Relaxed structures from a DFT study of an N dangling bond (backed by two Si) near the interface of Si3N4 on Si(001)

They can include metastable forms and reference structures, such as a clean host or a free molecule. Learned potentials proposed many of the starting structures, and made any amorphous part.

A reaction's end (H19N72Si163, charge +1), relaxed in r2SCAN:
254
Lattice="11.5491 0 0 0 11.5491 0 0.5542 0.4135 28.1478" pbc="T T T"
Si 6.561 8.946 0.037
N 11.353 5 0.083
N 6.564 10.633 0.12
H 0.025 5.977 0.24
N 4.042 3.927 0.459
N 4.156 0.216 0.572
Si 9.692 0.463 0.791
Si 9.913 4.52 1.027
Si 9.713 8.463 0.967
Si 2.466 3.452 1.149
Si 2.543 11.511 1.237
Si 5.6 3.787 1.257
Si 2.804 7.722 1.316
Si 5.642 11.396 1.409
Si 5.2 7.83 1.529
Si 9.971 2.338 2.24
Si 2.122 5.661 2.333
Si 9.77 6.385 2.378
Si 5.906 5.818 2.503
Si 9.622 10.201 2.477
Si 6.007 1.889 2.584
Si 2.159 9.631 2.574
Si 2.27 1.796 2.706
Si 5.716 9.664 2.929
Si 8.042 2.156 3.743
Si 0.187 6.045 3.701
Si 0.211 2.14 3.802
Si 7.885 6.044 3.782
Si 0.094 9.88 3.762
Si 3.968 5.754 3.874
Si 7.823 9.842 3.952
Si 4.147 1.93 4.057
Si 3.837 9.725 4.216
Si 0.183 4.104 5.116
Si 7.929 4.075 5.128
Si 0.165 7.921 5.138
Si 0.165 0.212 5.199
Si 7.892 0.257 5.235
Si 7.853 7.884 5.247
Si 4.049 3.923 5.305
Si 3.953 7.689 5.311
Si 4.01 0.113 5.489
Si 9.83 4.054 6.524
Si 9.81 0.173 6.606
Si 2.064 4.026 6.566
Si 6.019 4.027 6.568
Si 2.023 7.837 6.607
Si 5.929 7.831 6.601
Si 9.811 7.852 6.555
Si 2.017 0.196 6.687
Si 6.011 0.18 6.69
Si 9.812 2.145 7.922
Si 9.813 5.945 7.942
Si 2.04 2.147 7.987
Si 5.976 2.141 7.985
Si 2.054 5.928 7.961
Si 5.968 5.928 7.965
Si 5.971 9.748 7.977
Si 2.071 9.759 7.971
Si 9.806 9.761 7.954
Si 7.909 2.145 9.321
Si 4.007 2.15 9.299
Si 7.887 5.944 9.317
Si 11.712 5.928 9.341
Si 4.007 5.953 9.289
Si 7.884 9.733 9.342
Si 4.019 9.769 9.307
Si 11.688 2.146 9.351
Si 11.719 9.739 9.351
Si 4.016 0.18 10.596
Si 7.891 0.178 10.605
Si 11.717 0.17 10.626
Si 3.998 4.067 10.683
Si 7.881 4.062 10.718
Si 11.716 4.056 10.745
Si 4.015 7.842 10.702
Si 7.872 7.815 10.743
Si 11.728 7.814 10.748
Si 5.949 0.218 11.923
Si 2.104 0.2 11.959
Si 5.914 4.082 12.045
Si 9.799 11.666 11.967
Si 2.111 4.077 12.1
Si 9.798 4.068 12.094
Si 2.119 7.828 12.124
Si 5.918 7.826 12.103
Si 9.797 7.781 12.11
Si 5.883 2.123 13.313
Si 9.808 2.054 13.267
Si 2.074 9.852 13.333
Si 5.977 9.867 13.279
Si 2.147 2.099 13.354
Si 9.797 9.755 13.357
Si 2.141 5.929 13.604
Si 5.882 5.91 13.561
Si 9.804 5.915 13.595
Si 7.855 2.017 14.529
Si 11.729 2.02 14.594
Si 4.047 10.019 14.575
Si 7.863 9.736 14.679
Si 11.709 9.776 14.718
Si 4.027 2.189 14.791
Si 7.812 5.845 14.921
Si 11.764 5.924 14.989
Si 4.027 5.925 15.117
Si 7.852 11.718 15.925
Si 4.123 8.219 15.978
Si 11.645 11.723 16.024
Si 4.016 0.278 16.128
Si 7.873 3.74 16.075
Si 11.724 3.79 16.096
Si 7.771 7.864 16.149
Si 11.842 7.976 16.251
Si 4.001 3.804 16.569
H 9.614 9.788 17.138
Si 9.686 0.679 17.285
Si 9.803 3.153 17.279
Si 9.742 8.299 17.309
Si 2.362 8.68 17.401
Si 6.032 11.699 17.39
Si 1.996 11.787 17.402
Si 5.911 8.531 17.47
Si 6.178 3.218 17.64
Si 1.817 3.31 17.729
N 6.078 10.133 18.187
N 2.114 10.247 18.265
N 1.634 1.642 18.483
N 6.286 1.551 18.457
N 2.777 7.438 18.559
H 6.388 6.665 18.803
N 5.666 7.379 18.751
N 9.816 4 18.871
N 6.661 4.337 18.944
N 1.35 4.53 18.939
H 11.587 7.181 18.913
H 6.817 10.096 18.901
N 4.03 5.103 19.445
Si 4.189 6.836 19.412
N 11.135 9.893 19.45
Si 9.932 11.159 19.403
Si 1.36 7.333 19.548
Si 9.826 8.717 19.614
Si 8.238 4.069 19.665
Si 11.343 4.253 19.752
Si 1.249 10.149 19.796
Si 0.79 1.37 20.047
N 8.751 10.081 20.126
N 10.676 0.873 20.231
Si 6.428 1.688 20.212
Si 5.385 4.305 20.188
Si 2.481 4.894 20.264
H 10.055 1.66 20.386
N 7.838 2.62 20.612
N 1.636 8.734 20.562
N 5.118 2.709 20.701
N 0.516 2.929 20.654
N 1.756 6.332 20.825
N 1.599 11.539 20.811
H 4.009 10.239 20.875
N 9.305 7.766 20.992
H 6.137 8.668 21.04
N 8.403 5.05 21.084
N 4.169 7.174 21.195
N 10.963 5.071 21.268
N 6.007 0.567 21.511
Si 2.589 7.725 21.533
H 6.523 5.803 21.603
Si 8.355 9.221 21.598
N 5.796 5.101 21.674
Si 9.605 6.153 21.673
N 6.629 9.219 21.743
N 3.101 4.375 21.82
N 3.999 10.396 21.885
Si 11.261 3.49 22.037
Si 8.309 3.59 21.987
Si 4.897 1.8 22.153
Si 4.296 5.701 22.211
Si 2.663 11.474 22.225
Si 5.71 10.576 22.287
N 3.185 1.575 22.372
N 9.795 2.782 22.383
H 11.6 8.753 22.457
Si 2.518 3.106 22.836
H 11.026 11.57 22.796
N 11.314 7.982 23.051
N 2.424 8.073 23.122
N 0.833 3.039 23.213
N 8.966 9.544 23.239
N 9.295 6.422 23.414
N 8 3.807 23.709
N 5.45 2.044 23.821
Si 9.823 8.092 23.824
N 2.108 10.835 23.806
N 10.898 11.527 23.808
N 8.229 0.944 23.865
Si 9.116 2.411 23.897
N 4.224 5.933 23.925
Si 1.108 7.435 23.93
N 6.058 10.829 24.004
N 1.353 5.79 24.084
H 4.452 7.93 24.219
Si 9.237 11.082 24.181
Si 2.677 9.245 24.317
Si 6.592 0.886 24.441
N 3.088 3.532 24.386
H 0.584 5.27 24.491
Si 8.401 5.33 24.456
Si 2.814 5.205 24.739
N 4.312 8.816 24.693
Si 11.994 2.732 24.828
Si 0.808 11.532 24.765
N 7.047 6.285 24.896
Si 5.497 5.631 25.019
N 10.284 2.499 25.073
Si 4.467 2.789 25.072
N 1.414 8.429 25.332
Si 5.563 9.771 25.277
N 1.3 1.478 25.53
N 10.102 8.394 25.554
N 5.263 4.125 25.829
N 11.957 4.076 25.889
N 8.823 10.844 25.872
N 9.126 4.881 26.003
N 11.891 10.711 26.14
N 6.577 1.026 26.194
Si 10.324 3.715 26.237
N 3.926 1.727 26.32
N 6.991 8.837 26.276
Si 11.669 9.034 26.258
Si 6.764 7.083 26.434
Si 8.828 9.223 26.356
N 2.799 5.344 26.489
N 4.76 10.571 26.522
N 5.191 6.519 26.569
Si 2.303 1.709 26.938
Si 5.035 0.625 27
H 4.052 10.025 26.995
Si 8 11.944 27.032
H 6.769 3.718 27.144
Si 4.412 5.087 27.077
Si 1.404 4.566 27.159
H 10.274 3.281 27.634
Si 8.627 5.105 27.653
N 7.772 6.556 27.686
Si 11.987 11.079 27.814
N 8.986 1.383 27.922
N 2.056 3.179 27.935
N 7.345 3.847 28.002
H 2.982 8.319 28.031
N 11.596 9.252 28.026
N 2.027 11.883 27.998
H 7.848 2.926 28.137
H 8.328 7.288 28.125
N 8.836 8.975 28.065

A reaction's end (H19N72Si163, charge +1), relaxed in r2SCAN:
254
Lattice="11.5491 0 0 0 11.5491 0 0.5542 0.4135 28.1478" pbc="T T T"
H 7.175 2.547 0.02
N 6.857 3.522 0.066
N 11.401 5.03 0.088
N 6.553 10.557 0.069
H 0.098 5.999 0.254
N 4.032 3.961 0.46
N 4.175 0.238 0.57
Si 9.704 0.449 0.797
Si 9.922 4.561 0.969
Si 9.732 8.457 0.96
Si 2.471 3.485 1.137
Si 5.626 3.895 1.203
Si 2.539 11.529 1.238
Si 2.807 7.73 1.317
Si 5.582 11.189 1.317
Si 5.205 7.844 1.534
H 6.358 0.991 1.793
Si 9.97 2.377 2.204
Si 2.118 5.675 2.344
Si 9.775 6.39 2.371
Si 5.887 5.854 2.535
Si 9.64 10.199 2.472
Si 2.161 9.643 2.571
Si 2.249 1.822 2.688
Si 5.975 2.221 2.796
Si 5.724 9.645 2.979
Si 0.182 6.062 3.705
Si 0.19 2.153 3.793
Si 8.094 2.212 3.791
Si 7.887 6.074 3.781
Si 0.099 9.886 3.769
Si 3.955 5.781 3.893
Si 7.848 9.866 3.959
Si 4.069 1.919 4.111
Si 3.821 9.734 4.229
Si 0.182 4.117 5.114
Si 0.166 7.932 5.147
Si 0.162 0.227 5.197
Si 7.889 0.282 5.242
Si 7.945 4.129 5.165
Si 4.043 3.951 5.324
Si 3.943 7.701 5.333
Si 7.854 7.904 5.256
Si 4 0.101 5.529
Si 9.847 4.08 6.548
Si 9.811 0.19 6.611
Si 2.052 4.039 6.578
Si 6.02 4.042 6.581
Si 5.928 7.847 6.608
Si 2.014 7.853 6.624
Si 9.813 7.874 6.564
Si 1.998 0.204 6.705
Si 6.014 0.193 6.705
Si 9.812 2.161 7.929
Si 2.035 2.158 7.997
Si 5.975 2.156 7.996
Si 2.051 5.941 7.972
Si 5.964 5.944 7.974
Si 9.818 5.97 7.957
Si 2.06 9.769 7.989
Si 5.97 9.759 7.988
Si 9.804 9.779 7.963
Si 4.004 2.161 9.305
Si 7.909 2.157 9.328
Si 4.004 5.965 9.297
Si 7.886 5.956 9.323
Si 4.015 9.78 9.315
Si 11.685 2.157 9.361
Si 11.713 5.944 9.355
Si 7.883 9.744 9.351
Si 11.711 9.751 9.366
Si 4.014 0.19 10.602
Si 7.889 0.189 10.61
Si 11.714 0.182 10.636
Si 3.995 4.077 10.689
Si 7.879 4.073 10.724
Si 4.011 7.853 10.709
Si 11.713 4.068 10.753
Si 7.87 7.824 10.75
Si 11.725 7.826 10.762
Si 5.947 0.227 11.927
Si 2.102 0.209 11.964
Si 5.912 4.09 12.048
Si 9.796 11.675 11.973
Si 2.109 4.085 12.105
Si 9.795 4.076 12.099
Si 2.118 7.837 12.132
Si 5.915 7.832 12.107
Si 9.793 7.787 12.117
Si 5.88 2.13 13.316
Si 9.804 2.062 13.27
Si 2.072 9.861 13.337
Si 5.974 9.874 13.281
Si 2.144 2.106 13.357
Si 9.794 9.761 13.359
Si 2.139 5.935 13.608
Si 5.878 5.916 13.565
Si 9.8 5.921 13.601
Si 7.851 2.02 14.529
Si 11.725 2.023 14.595
Si 4.045 10.024 14.575
Si 7.86 9.739 14.679
Si 11.705 9.78 14.718
Si 4.024 2.195 14.793
Si 7.808 5.847 14.923
Si 11.761 5.927 14.991
Si 4.025 5.928 15.12
Si 7.848 11.719 15.923
Si 4.121 8.223 15.975
Si 11.64 11.726 16.023
Si 4.013 0.281 16.127
Si 7.869 3.742 16.075
Si 11.72 3.792 16.095
Si 7.769 7.867 16.147
Si 11.839 7.979 16.248
Si 3.998 3.807 16.572
H 9.609 9.789 17.133
Si 9.681 0.679 17.285
Si 9.8 3.152 17.277
Si 9.739 8.3 17.306
Si 2.359 8.68 17.396
Si 6.028 11.699 17.387
Si 1.992 11.787 17.398
Si 5.908 8.531 17.466
Si 6.175 3.217 17.638
Si 1.813 3.308 17.727
N 6.074 10.133 18.183
N 2.11 10.247 18.258
N 6.283 1.55 18.45
N 1.631 1.64 18.479
N 2.772 7.433 18.547
N 5.661 7.374 18.739
H 6.385 6.663 18.797
N 9.813 3.997 18.867
N 6.657 4.335 18.939
N 1.344 4.527 18.933
H 11.583 7.176 18.902
H 6.81 10.097 18.9
N 4.026 5.098 19.433
Si 4.184 6.832 19.401
N 11.13 9.888 19.441
Si 9.927 11.153 19.401
Si 1.355 7.33 19.538
Si 9.823 8.709 19.61
Si 8.235 4.064 19.661
Si 11.339 4.247 19.75
Si 1.244 10.146 19.788
Si 0.786 1.365 20.044
N 8.748 10.073 20.121
N 10.672 0.868 20.225
Si 6.425 1.682 20.206
Si 5.38 4.3 20.181
Si 2.477 4.891 20.256
H 10.051 1.652 20.393
N 1.633 8.731 20.55
N 7.836 2.612 20.603
N 5.115 2.703 20.693
N 0.514 2.924 20.65
N 1.752 6.33 20.816
N 1.593 11.533 20.805
H 4.004 10.237 20.866
N 9.301 7.754 20.984
H 6.13 8.651 21.037
N 8.399 5.042 21.08
N 4.165 7.172 21.179
N 10.96 5.064 21.262
N 6.001 0.558 21.499
Si 2.587 7.723 21.522
H 6.525 5.792 21.598
Si 8.351 9.207 21.591
N 5.79 5.098 21.663
Si 9.603 6.142 21.672
N 6.625 9.209 21.733
N 3.098 4.372 21.807
N 3.994 10.39 21.877
Si 11.256 3.483 22.034
Si 8.307 3.579 21.981
Si 4.892 1.792 22.143
Si 4.292 5.702 22.2
Si 2.659 11.471 22.218
Si 5.706 10.566 22.277
N 3.178 1.572 22.356
N 9.793 2.77 22.373
H 11.601 8.744 22.448
Si 2.51 3.103 22.823
H 11.038 11.559 22.789
N 11.318 7.967 23.035
N 2.422 8.074 23.11
N 0.826 3.036 23.21
N 8.97 9.529 23.226
N 9.301 6.403 23.413
N 7.995 3.792 23.697
N 8.229 0.931 23.847
N 5.445 2.028 23.809
Si 9.829 8.073 23.813
N 2.109 10.838 23.802
N 10.902 11.515 23.8
Si 9.113 2.402 23.889
N 4.219 5.943 23.907
Si 1.111 7.427 23.921
N 6.057 10.816 23.993
N 1.356 5.784 24.08
H 4.439 7.916 24.242
Si 9.238 11.069 24.159
Si 2.675 9.245 24.305
Si 6.594 0.875 24.424
N 3.082 3.524 24.367
H 0.587 5.269 24.496
Si 8.396 5.308 24.461
Si 2.823 5.199 24.729
N 4.305 8.816 24.694
Si 11.986 2.738 24.829
Si 0.808 11.535 24.762
N 7.046 6.282 24.867
Si 5.496 5.629 24.999
N 10.28 2.492 25.066
Si 4.469 2.796 25.053
N 1.417 8.427 25.32
Si 5.558 9.768 25.274
N 1.296 1.483 25.53
N 10.118 8.383 25.541
N 5.242 4.133 25.786
N 8.823 10.825 25.844
N 11.94 4.077 25.898
N 9.102 4.859 26.007
N 11.899 10.71 26.139
N 6.582 0.997 26.177
Si 10.302 3.704 26.242
N 3.926 1.74 26.312
N 7 8.814 26.273
Si 11.68 9.03 26.251
Si 8.846 9.21 26.334
Si 6.778 7.051 26.419
N 2.81 5.337 26.474
N 4.753 10.579 26.518
N 5.197 6.516 26.555
Si 2.304 1.723 26.931
Si 5.037 0.641 26.969
H 4.006 10.053 26.951
Si 8.004 11.913 27.006
Si 1.412 4.578 27.145
Si 4.436 5.066 27.051
H 10.252 3.23 27.625
Si 8.582 5.061 27.673
N 7.784 6.56 27.684
Si 12.003 11.074 27.814
N 8.993 1.298 27.93
N 2.058 3.189 27.936
H 8.415 7.279 28.032
H 2.989 8.328 28.033
N 8.867 8.964 28.044
N 11.618 9.246 28.024
N 2.045 11.887 27.991
Si 7.139 9.281 28.143

A reaction's end (H19N72Si163, charge +1), relaxed in HSE06:
254
Lattice="11.5491 0 0 0 11.5491 0 0.5542 0.4135 28.1478" pbc="T T T"
H 7.182 2.55 0.028
N 6.865 3.525 0.075
N 11.413 5.009 0.107
N 6.542 10.549 0.07
H 0.084 5.987 0.242
N 4.039 3.967 0.463
N 4.168 0.232 0.571
Si 9.697 0.441 0.8
Si 9.925 4.551 0.973
Si 9.729 8.458 0.951
Si 2.482 3.486 1.137
Si 5.631 3.898 1.204
Si 2.535 11.529 1.237
Si 2.815 7.729 1.341
Si 5.572 11.18 1.317
Si 5.209 7.841 1.548
H 6.355 0.987 1.785
Si 9.966 2.369 2.205
Si 2.123 5.669 2.349
Si 9.781 6.387 2.368
Si 5.892 5.851 2.541
Si 9.644 10.194 2.472
Si 2.167 9.646 2.581
Si 2.25 1.822 2.688
Si 5.972 2.212 2.792
Si 5.727 9.643 2.987
Si 0.186 6.058 3.706
Si 0.19 2.151 3.793
Si 8.093 2.207 3.791
Si 7.895 6.071 3.783
Si 0.102 9.884 3.773
Si 3.959 5.779 3.895
Si 7.854 9.864 3.962
Si 4.068 1.916 4.114
Si 3.825 9.736 4.237
Si 0.183 4.115 5.115
Si 0.17 7.928 5.147
Si 0.164 0.226 5.197
Si 7.893 0.281 5.244
Si 7.948 4.126 5.164
Si 4.045 3.948 5.327
Si 3.947 7.699 5.333
Si 7.859 7.902 5.257
Si 4.004 0.102 5.536
Si 9.848 4.077 6.549
Si 9.814 0.189 6.614
Si 2.054 4.037 6.579
Si 6.023 4.04 6.581
Si 5.931 7.846 6.608
Si 2.017 7.851 6.625
Si 9.817 7.871 6.566
Si 1.999 0.204 6.708
Si 6.019 0.193 6.708
Si 9.814 2.159 7.931
Si 2.037 2.159 7.999
Si 5.979 2.156 7.998
Si 2.052 5.939 7.973
Si 5.967 5.942 7.974
Si 9.82 5.967 7.958
Si 2.063 9.768 7.99
Si 5.973 9.757 7.989
Si 9.807 9.777 7.964
Si 4.006 2.16 9.306
Si 7.912 2.156 9.33
Si 4.007 5.964 9.297
Si 7.889 5.955 9.324
Si 4.017 9.778 9.316
Si 11.686 2.157 9.363
Si 11.715 5.943 9.356
Si 7.886 9.742 9.352
Si 11.714 9.75 9.367
Si 4.016 0.189 10.602
Si 7.891 0.188 10.611
Si 11.716 0.181 10.636
Si 3.998 4.076 10.689
Si 7.881 4.073 10.725
Si 4.014 7.851 10.709
Si 11.716 4.067 10.754
Si 7.871 7.823 10.752
Si 11.727 7.825 10.763
Si 5.949 0.226 11.927
Si 2.104 0.208 11.963
Si 5.914 4.089 12.05
Si 9.797 11.675 11.974
Si 2.111 4.084 12.104
Si 9.797 4.077 12.1
Si 2.12 7.835 12.133
Si 5.917 7.831 12.109
Si 9.795 7.786 12.119
Si 5.882 2.128 13.316
Si 9.806 2.062 13.27
Si 2.073 9.86 13.336
Si 5.977 9.873 13.282
Si 2.146 2.105 13.356
Si 9.794 9.762 13.36
Si 2.141 5.933 13.608
Si 5.881 5.914 13.567
Si 9.801 5.921 13.602
Si 7.854 2.022 14.529
Si 11.727 2.024 14.594
Si 4.046 10.023 14.573
Si 7.862 9.74 14.683
Si 11.706 9.78 14.716
Si 4.026 2.192 14.791
Si 7.81 5.846 14.927
Si 11.762 5.926 14.991
Si 4.026 5.921 15.119
Si 7.85 11.723 15.924
Si 4.12 8.219 15.97
Si 11.643 11.727 16.019
Si 4.016 0.279 16.127
Si 7.867 3.739 16.079
Si 11.72 3.79 16.096
Si 7.772 7.869 16.149
Si 11.84 7.981 16.246
Si 3.997 3.802 16.571
H 9.617 9.808 17.127
Si 9.687 0.679 17.279
Si 9.8 3.148 17.279
Si 9.744 8.316 17.302
Si 2.358 8.682 17.392
Si 6.03 11.7 17.387
Si 1.993 11.787 17.395
Si 5.905 8.531 17.462
Si 6.172 3.21 17.644
Si 1.812 3.304 17.728
N 6.082 10.132 18.172
N 2.111 10.246 18.251
N 6.279 1.549 18.454
N 1.632 1.639 18.473
N 2.769 7.432 18.541
N 5.649 7.375 18.732
H 6.375 6.668 18.797
N 9.811 3.99 18.867
N 6.654 4.329 18.94
N 1.341 4.52 18.935
H 11.584 7.189 18.882
H 6.818 10.094 18.885
N 4.022 5.095 19.429
Si 4.176 6.829 19.399
N 11.14 9.882 19.432
Si 9.941 11.147 19.391
Si 1.356 7.331 19.529
Si 9.833 8.709 19.611
Si 8.232 4.062 19.662
Si 11.337 4.24 19.75
Si 1.252 10.146 19.782
Si 0.793 1.362 20.036
N 8.766 10.07 20.119
N 10.685 0.863 20.212
Si 6.422 1.692 20.21
Si 5.376 4.299 20.182
Si 2.474 4.893 20.253
H 10.065 1.643 20.395
N 1.637 8.728 20.542
N 7.832 2.619 20.607
N 0.515 2.919 20.649
N 5.112 2.705 20.7
N 1.746 6.33 20.808
N 1.604 11.532 20.797
H 4.003 10.229 20.882
N 9.308 7.758 20.985
H 6.14 8.664 21.041
N 8.4 5.044 21.078
N 4.157 7.167 21.174
N 10.956 5.056 21.261
N 6.002 0.568 21.505
Si 2.581 7.717 21.517
H 6.525 5.787 21.593
Si 8.362 9.213 21.589
N 5.786 5.101 21.658
Si 9.604 6.143 21.675
N 6.636 9.227 21.727
N 3.095 4.374 21.802
N 4 10.4 21.887
Si 11.255 3.479 22.032
Si 8.313 3.583 21.981
Si 4.891 1.793 22.149
Si 4.287 5.699 22.194
Si 2.661 11.476 22.216
Si 5.712 10.576 22.28
N 3.178 1.575 22.356
N 9.793 2.763 22.368
H 11.603 8.719 22.44
Si 2.509 3.106 22.819
H 11.027 11.574 22.799
N 11.317 7.952 23.035
N 2.418 8.075 23.106
N 0.827 3.044 23.209
N 8.978 9.533 23.224
N 9.292 6.409 23.412
N 8.007 3.794 23.694
N 5.443 2.023 23.815
Si 9.828 8.075 23.808
N 2.099 10.844 23.794
N 10.895 11.526 23.807
N 8.231 0.934 23.861
Si 9.118 2.403 23.889
N 4.219 5.939 23.903
Si 1.113 7.425 23.924
N 6.063 10.814 23.997
N 1.363 5.785 24.096
H 4.426 7.923 24.249
Si 9.236 11.07 24.166
Si 2.667 9.254 24.295
Si 6.594 0.873 24.431
N 3.08 3.519 24.366
H 0.601 5.271 24.521
Si 8.399 5.309 24.463
Si 2.831 5.194 24.733
N 4.295 8.827 24.693
Si 11.994 2.746 24.829
Si 0.804 11.542 24.761
N 7.045 6.271 24.874
Si 5.492 5.625 24.999
N 10.288 2.507 25.061
Si 4.465 2.788 25.055
N 1.41 8.44 25.31
Si 5.556 9.768 25.275
N 1.297 1.486 25.531
N 10.114 8.391 25.534
N 5.232 4.13 25.784
N 8.813 10.82 25.846
N 11.945 4.079 25.904
N 9.108 4.867 26.009
N 11.895 10.718 26.137
N 6.578 0.992 26.182
Si 10.306 3.709 26.243
Si 11.671 9.041 26.24
N 3.925 1.731 26.314
N 6.995 8.808 26.274
Si 8.839 9.207 26.332
Si 6.776 7.043 26.42
N 2.813 5.332 26.478
N 4.758 10.571 26.524
N 5.196 6.509 26.55
Si 2.305 1.72 26.934
H 4.003 10.048 26.943
Si 5.037 0.633 26.971
Si 7.997 11.906 27.012
Si 4.437 5.06 27.051
Si 1.419 4.569 27.153
H 10.24 3.222 27.625
Si 8.584 5.063 27.674
N 7.778 6.559 27.69
Si 11.995 11.075 27.811
N 8.986 1.286 27.937
N 2.071 3.184 27.94
H 8.409 7.281 28.029
N 8.861 8.959 28.04
N 11.608 9.254 28.012
N 2.037 11.888 27.995
H 2.995 8.332 28.059
Si 7.133 9.274 28.136
